Relaxed surfaces of OsRh31Ge16 (Pm)

Miller indices refer to the conventional cell with roughly a = 5.5 Å, b = 8.1 Å, c = 15.2 Å, beta = 90.0°. A slab's termination, or an adsorbate's site, needn't be the most stable one. Unless it was free, the lattice is the bulk crystal's, which may come from another functional.

A (001) slab (16 Ge, 1 Os and 31 Rh atoms), relaxed in r2SCAN with the first 37 atoms held:
48
Lattice="5.5036 0 0 0 8.0896 0 0 0 29.3716" pbc="T T F"
Ge 5.467 0 6.186
Rh 2.985 0 6.621
Rh 3.151 4.045 6.758
Ge 1.854 2.073 7.265
Ge 1.854 6.016 7.265
Rh 4.886 1.957 7.528
Rh 4.886 6.133 7.528
Rh 1.085 0 8.627
Rh 1.046 4.045 8.608
Ge 4.102 0 8.888
Ge 4.157 4.045 8.894
Rh 2.784 2.032 9.604
Rh 2.784 6.058 9.604
Rh 0 2.015 10.311
Rh 0 6.075 10.311
Ge 1.334 0 11.083
Ge 1.349 4.045 11.063
Rh 3.788 0 11.334
Rh 3.806 4.045 11.311
Rh 2.033 2.021 12.373
Rh 2.033 6.068 12.373
Ge 4.482 2.027 12.633
Ge 4.482 6.062 12.633
Rh 0.298 0 13.38
Rh 0.318 4.045 13.379
Rh 3.072 0 14.095
Rh 3.068 4.045 14.076
Ge 1.719 2.022 14.826
Ge 1.719 6.068 14.826
Rh 4.749 2.023 15.105
Rh 4.749 6.066 15.105
Rh 1.007 0 16.108
Rh 1.117 4.045 16.143
Ge 4.094 0 16.438
Ge 4.132 4.045 16.352
Rh 2.691 1.885 17.21
Rh 2.691 6.205 17.21
Rh 0.036 2.044 17.827
Rh 0.036 6.045 17.827
Os 1.404 0 18.582
Ge 1.41 4.045 18.581
Rh 3.787 4.045 18.76
Rh 3.965 0 19.018
Rh 2.072 1.982 19.885
Rh 2.072 6.107 19.885
Ge 4.549 2.073 20.142
Ge 4.549 6.016 20.142
Rh 0.306 4.045 20.661

A (001) slab with H2O added as an adsorbate (16 Ge, 2 H, 1 O, 1 Os and 31 Rh atoms), relaxed in r2SCAN with the first 37 atoms held:
51
Lattice="5.5036 0 0 0 8.0896 0 0 0 29.3716" pbc="T T F"
Rh 0.293 4.045 6.198
Ge 4.528 2.075 6.699
Ge 4.528 6.014 6.699
Rh 2.068 1.974 6.974
Rh 2.068 6.116 6.974
Rh 3.96 0 7.845
Rh 3.773 4.045 8.098
Os 1.399 0 8.296
Ge 1.412 4.045 8.274
Rh 0.039 2.079 8.983
Rh 0.039 6.011 8.983
Rh 2.691 1.885 9.661
Rh 2.691 6.205 9.661
Ge 4.094 0 10.434
Ge 4.132 4.045 10.519
Rh 1.117 4.045 10.728
Rh 1.007 0 10.763
Rh 4.749 2.023 11.767
Rh 4.749 6.066 11.767
Ge 1.719 2.022 12.046
Ge 1.719 6.068 12.046
Rh 3.072 0 12.776
Rh 3.068 4.045 12.796
Rh 0.298 0 13.492
Rh 0.318 4.045 13.493
Ge 4.482 2.027 14.238
Ge 4.482 6.062 14.238
Rh 2.033 2.021 14.499
Rh 2.033 6.068 14.499
Rh 3.788 0 15.538
Rh 3.806 4.045 15.56
Ge 1.334 0 15.788
Ge 1.349 4.045 15.809
Rh 0 2.015 16.561
Rh 0 6.075 16.561
Rh 2.784 2.032 17.268
Rh 2.784 6.058 17.268
Ge 4.085 0 17.974
Ge 4.153 4.044 17.995
Rh 1.061 0 18.254
Rh 1.088 4.045 18.281
Rh 4.861 1.959 19.338
Rh 4.86 6.131 19.337
Ge 1.843 2.07 19.602
Ge 1.843 6.02 19.603
Rh 2.973 0.001 20.249
Rh 3.133 4.045 20.192
Ge 5.447 0 20.677
H 5.077 3.279 21.727
H 5.076 4.817 21.723
O 4.514 4.048 21.922

A (001) slab with H2O added as an adsorbate (16 Ge, 2 H, 1 O, 1 Os and 31 Rh atoms), relaxed in r2SCAN with the first 37 atoms held:
51
Lattice="5.5036 0 0 0 8.0896 0 0 0 29.3716" pbc="T T F"
Ge 5.467 0 6.186
Rh 2.985 0 6.621
Rh 3.151 4.045 6.758
Ge 1.854 2.073 7.265
Ge 1.854 6.016 7.265
Rh 4.886 1.957 7.528
Rh 4.886 6.133 7.528
Rh 1.085 0 8.627
Rh 1.046 4.045 8.608
Ge 4.102 0 8.888
Ge 4.157 4.045 8.894
Rh 2.784 2.032 9.604
Rh 2.784 6.058 9.604
Rh 0 2.015 10.311
Rh 0 6.075 10.311
Ge 1.334 0 11.083
Ge 1.349 4.045 11.063
Rh 3.788 0 11.334
Rh 3.806 4.045 11.311
Rh 2.033 2.021 12.373
Rh 2.033 6.068 12.373
Ge 4.482 2.027 12.633
Ge 4.482 6.062 12.633
Rh 0.298 0 13.38
Rh 0.318 4.045 13.379
Rh 3.072 0 14.095
Rh 3.068 4.045 14.076
Ge 1.719 2.022 14.826
Ge 1.719 6.068 14.826
Rh 4.749 2.023 15.105
Rh 4.749 6.066 15.105
Rh 1.007 0 16.108
Rh 1.117 4.045 16.143
Ge 4.094 0 16.438
Ge 4.132 4.045 16.352
Rh 2.691 1.885 17.21
Rh 2.691 6.205 17.21
Rh 0.033 2.043 17.831
Rh 0.033 6.046 17.831
Os 1.397 0 18.571
Ge 1.391 4.045 18.614
Rh 3.816 4.045 18.776
Rh 3.962 0 19.024
Rh 2.06 1.98 19.868
Rh 2.06 6.11 19.868
Ge 4.532 2.074 20.162
Ge 4.532 6.017 20.161
Rh 0.278 4.045 20.749
H 2.255 3.296 22.348
H 2.233 4.823 22.357
O 1.665 4.05 22.511

A (001) slab with H2O added as an adsorbate (16 Ge, 2 H, 1 O, 1 Os and 31 Rh atoms), relaxed in r2SCAN with the first 37 atoms held:
51
Lattice="5.5036 0 0 0 8.0896 0 0 0 29.3716" pbc="T T F"
Ge 5.467 0 6.186
Rh 2.985 0 6.621
Rh 3.151 4.045 6.758
Ge 1.854 2.073 7.265
Ge 1.854 6.016 7.265
Rh 4.886 1.957 7.528
Rh 4.886 6.133 7.528
Rh 1.085 0 8.627
Rh 1.046 4.045 8.608
Ge 4.102 0 8.888
Ge 4.157 4.045 8.894
Rh 2.784 2.032 9.604
Rh 2.784 6.058 9.604
Rh 0 2.015 10.311
Rh 0 6.075 10.311
Ge 1.334 0 11.083
Ge 1.349 4.045 11.063
Rh 3.788 0 11.334
Rh 3.806 4.045 11.311
Rh 2.033 2.021 12.373
Rh 2.033 6.068 12.373
Ge 4.482 2.027 12.633
Ge 4.482 6.062 12.633
Rh 0.298 0 13.38
Rh 0.318 4.045 13.379
Rh 3.072 0 14.095
Rh 3.068 4.045 14.076
Ge 1.719 2.022 14.826
Ge 1.719 6.068 14.826
Rh 4.749 2.023 15.105
Rh 4.749 6.066 15.105
Rh 1.007 0 16.108
Rh 1.117 4.045 16.143
Ge 4.094 0 16.438
Ge 4.132 4.045 16.352
Rh 2.691 1.885 17.21
Rh 2.691 6.205 17.21
Rh 0.037 2.03 17.806
Rh 0.036 6.033 17.829
Ge 1.414 4.018 18.577
Os 1.4 8.073 18.581
Rh 3.789 4.046 18.756
Rh 3.974 8.078 19.014
Rh 2.09 1.957 19.928
Rh 2.086 6.095 19.877
Ge 4.553 2.096 20.09
Ge 4.565 6.016 20.154
Rh 0.322 4.044 20.66
H 1.967 0.076 21.714
O 1.854 1.007 21.978
H 0.917 1.091 22.2

A (001) slab with NH3 added as an adsorbate (16 Ge, 3 H, 1 N, 1 Os and 31 Rh atoms), relaxed in r2SCAN with the first 37 atoms held:
52
Lattice="5.5036 0 0 0 8.0896 0 0 0 29.3716" pbc="T T F"
Rh 0.293 4.045 6.198
Ge 4.528 2.075 6.699
Ge 4.528 6.014 6.699
Rh 2.068 1.974 6.974
Rh 2.068 6.116 6.974
Rh 3.96 0 7.845
Rh 3.773 4.045 8.098
Os 1.399 0 8.296
Ge 1.412 4.045 8.274
Rh 0.039 2.079 8.983
Rh 0.039 6.011 8.983
Rh 2.691 1.885 9.661
Rh 2.691 6.205 9.661
Ge 4.094 0 10.434
Ge 4.132 4.045 10.519
Rh 1.117 4.045 10.728
Rh 1.007 0 10.763
Rh 4.749 2.023 11.767
Rh 4.749 6.066 11.767
Ge 1.719 2.022 12.046
Ge 1.719 6.068 12.046
Rh 3.072 0 12.776
Rh 3.068 4.045 12.796
Rh 0.298 0 13.492
Rh 0.318 4.045 13.493
Ge 4.482 2.027 14.238
Ge 4.482 6.062 14.238
Rh 2.033 2.021 14.499
Rh 2.033 6.068 14.499
Rh 3.788 0 15.538
Rh 3.806 4.045 15.56
Ge 1.334 0 15.788
Ge 1.349 4.045 15.809
Rh 0 2.015 16.561
Rh 0 6.075 16.561
Rh 2.784 2.032 17.268
Rh 2.784 6.058 17.268
Ge 4.086 0 17.975
Ge 4.155 4.045 17.989
Rh 1.062 0 18.258
Rh 1.089 4.045 18.279
Rh 4.854 1.958 19.336
Rh 4.854 6.131 19.337
Ge 1.842 2.069 19.603
Ge 1.841 6.021 19.603
Rh 3.133 4.046 20.202
Rh 2.974 0 20.258
Ge 5.454 0.001 20.677
H 5.437 4.049 21.541
N 4.477 4.057 21.881
H 4.35 4.891 22.443
H 4.345 3.233 22.457

A (001) slab with NH3 added as an adsorbate (16 Ge, 3 H, 1 N, 1 Os and 31 Rh atoms), relaxed in r2SCAN with the first 37 atoms held:
52
Lattice="5.5036 0 0 0 8.0896 0 0 0 29.3716" pbc="T T F"
Ge 5.467 0 6.186
Rh 2.985 0 6.621
Rh 3.151 4.045 6.758
Ge 1.854 2.073 7.265
Ge 1.854 6.016 7.265
Rh 4.886 1.957 7.528
Rh 4.886 6.133 7.528
Rh 1.085 0 8.627
Rh 1.046 4.045 8.608
Ge 4.102 0 8.888
Ge 4.157 4.045 8.894
Rh 2.784 2.032 9.604
Rh 2.784 6.058 9.604
Rh 0 2.015 10.311
Rh 0 6.075 10.311
Ge 1.334 0 11.083
Ge 1.349 4.045 11.063
Rh 3.788 0 11.334
Rh 3.806 4.045 11.311
Rh 2.033 2.021 12.373
Rh 2.033 6.068 12.373
Ge 4.482 2.027 12.633
Ge 4.482 6.062 12.633
Rh 0.298 0 13.38
Rh 0.318 4.045 13.379
Rh 3.072 0 14.095
Rh 3.068 4.045 14.076
Ge 1.719 2.022 14.826
Ge 1.719 6.068 14.826
Rh 4.749 2.023 15.105
Rh 4.749 6.066 15.105
Rh 1.007 0 16.108
Rh 1.117 4.045 16.143
Ge 4.094 0 16.438
Ge 4.132 4.045 16.352
Rh 2.691 1.885 17.21
Rh 2.691 6.205 17.21
Rh 0.03 2.046 17.832
Rh 0.03 6.043 17.832
Os 1.39 0 18.571
Ge 1.392 4.045 18.607
Rh 3.814 4.045 18.774
Rh 3.958 0 19.022
Rh 2.051 1.98 19.864
Rh 2.052 6.109 19.864
Ge 4.529 2.072 20.163
Ge 4.53 6.017 20.163
Rh 0.277 4.044 20.758
H 2.622 4.011 22.111
N 1.656 4.049 22.436
H 1.493 3.247 23.033
H 1.544 4.894 22.984
